Relaxed crystal structures

Mg3Nb6O11 (P-3m1), no spin, relaxed in PBE:
{"group": "P-3m1", "cell": {"a": 6.082, "c": 7.525}, "sites": [["Nb", "6i", 0.8454, 0.1546, 0.1525], ["Mg", "1b", 0, 0, 0.5], ["Mg", "2d", "1/3", "2/3", 0.4229], ["O", "3e", 0.5, 0, 0], ["O", "6i", 0.1557, 0.8443, 0.3252], ["O", "2d", "1/3", "2/3", 0.6871]]}

MnTa3O6 (Immm), relaxed in PBE:
{"group": "Immm", "cell": {"a": 7.17, "b": 10.175, "c": 6.526}, "sites": [["Ta", "8n", 0.2245, 0.2185, 0], ["Ta", "4i", 0, 0, 0.1999], ["Mn", "4j", 0.5, 0, 0.2538], ["O", "16o", 0.1925, 0.1371, 0.2827], ["O", "4g", 0, 0.3429, 0], ["O", "4h", 0, 0.3524, 0.5]]}

MnTa2O6 (C2/m), relaxed in PBE:
{"group": "C2/m", "cell": {"a": 9.976, "b": 3.806, "c": 6.824, "beta": 115.4}, "sites": [["Mn", "2a", 0, 0, 0], ["Ta", "4i", 0.8191, 0, 0.3618], ["O", "4i", 0.9836, 0, 0.296], ["O", "4i", 0.655, 0, 0.1023], ["O", "4i", 0.3027, 0, 0.4331]]}

MnTa2O6 (R3), relaxed in PBE:
{"group": "R3", "cell": {"a": 5.337, "c": 13.962}, "sites": [["Mn", "3a", 0, 0, 0.288], ["Ta", "3a", 0, 0, 1.0081], ["Ta", "3a", 0, 0, 0.5087], ["O", "9b", 0.0975, 0.3434, 0.0788], ["O", "9b", 0.6672, 0.9534, 0.582]]}
